Relaxed point defects in Zr6O (P-31m)

Each is one defect in a periodic cell, named by the atoms that it adds and removes. Nearby atoms may have rearranged, and its site needn't be the most stable one. Unless it was free, the lattice is the bulk crystal's, which may come from another functional.

One interstitial Be atom (BeO12Zr72), relaxed in PBEsol with the lattice free:
85
Lattice="11.1663 -0.0474 5.1325 -5.6242 9.6466 5.1325 -5.5722 -9.6514 5.1978" pbc="T T T"
Zr -0.953 -1.593 1.303
Zr 1.769 -0.058 1.261
Zr -0.918 1.613 1.3
Zr -1.845 0.012 3.848
Zr -1.877 3.241 3.84
Zr -1.88 -3.226 3.857
Zr 0.844 -1.674 3.891
Zr 0.982 1.538 3.858
Zr 3.65 -0.407 4.142
O -2.795 4.85 5.142
O -2.786 -4.818 5.167
O 5.573 -0.075 5.192
O -5.582 -0.002 5.167
O -0.014 -0.016 5.166
O 2.755 4.841 5.168
Zr -0.616 -7.795 6.191
Zr -0.921 -4.732 6.442
Zr 1.95 -3.212 6.439
Zr -3.723 -0.03 6.441
Zr 7.438 -0.007 6.425
Zr -6.497 1.6 6.446
Zr -0.941 1.609 6.438
Zr 4.624 1.562 6.429
Zr -3.703 3.245 6.434
Zr 7.405 3.181 6.418
Zr -6.516 4.849 6.442
Zr 4.62 4.822 6.445
Zr -0.939 4.863 6.432
Zr 1.83 6.419 6.444
Zr -3.634 -6.457 6.475
Zr 1.997 -6.45 6.498
Zr 4.692 -4.879 6.48
Zr -6.538 -4.833 6.494
Zr 7.499 -3.285 6.475
Zr -3.726 -3.246 6.485
Zr 4.754 -1.694 6.547
Zr -6.507 -1.588 6.5
Zr -0.94 -1.597 6.476
Zr 1.791 -0.022 6.506
Zr 1.845 3.23 6.461
Zr -3.725 6.433 6.46
Zr -0.968 8.234 6.537
Be -2.243 -8.365 7.766
Zr 0.759 -8.164 8.929
Zr -4.573 1.538 8.919
Zr 3.692 -6.503 9.034
Zr 0.939 -4.876 9.006
Zr 6.509 -4.875 9.028
Zr -4.649 -4.849 9.033
Zr 3.711 -3.301 9.032
Zr -7.469 -3.194 9.048
Zr -1.89 -3.216 9.03
Zr 0.916 -1.666 9.024
Zr -4.693 -1.629 9.041
Zr 6.538 -1.646 9.024
Zr 3.739 -0.058 9.02
Zr -7.458 0.023 9.037
Zr -1.822 -0.043 8.991
Zr 0.927 1.549 9
Zr 6.495 1.544 8.966
Zr -1.846 3.184 8.986
Zr 3.71 3.173 8.984
Zr -7.503 3.268 8.96
Zr -4.661 4.726 9.027
Zr 0.939 4.753 8.999
Zr 6.521 4.788 8.973
Zr -1.832 6.304 8.968
Zr 3.68 6.374 8.967
Zr 0.91 7.966 9.007
Zr -1.858 -6.34 9.073
O 2.776 -4.889 10.324
O -5.566 0.02 10.274
O 0.016 -0.046 10.311
O -2.793 4.787 10.299
O 2.797 4.771 10.287
Zr 1.863 -3.28 11.625
Zr -0.931 -1.612 11.631
Zr -3.694 -0.009 11.591
Zr 1.856 -0.038 11.614
Zr -0.898 1.571 11.6
Zr 1.871 3.184 11.598
Zr 0.875 1.549 14.137
Zr 0.883 -1.651 14.154
Zr -1.895 -0.033 14.154
O -0.066 -0.045 15.43
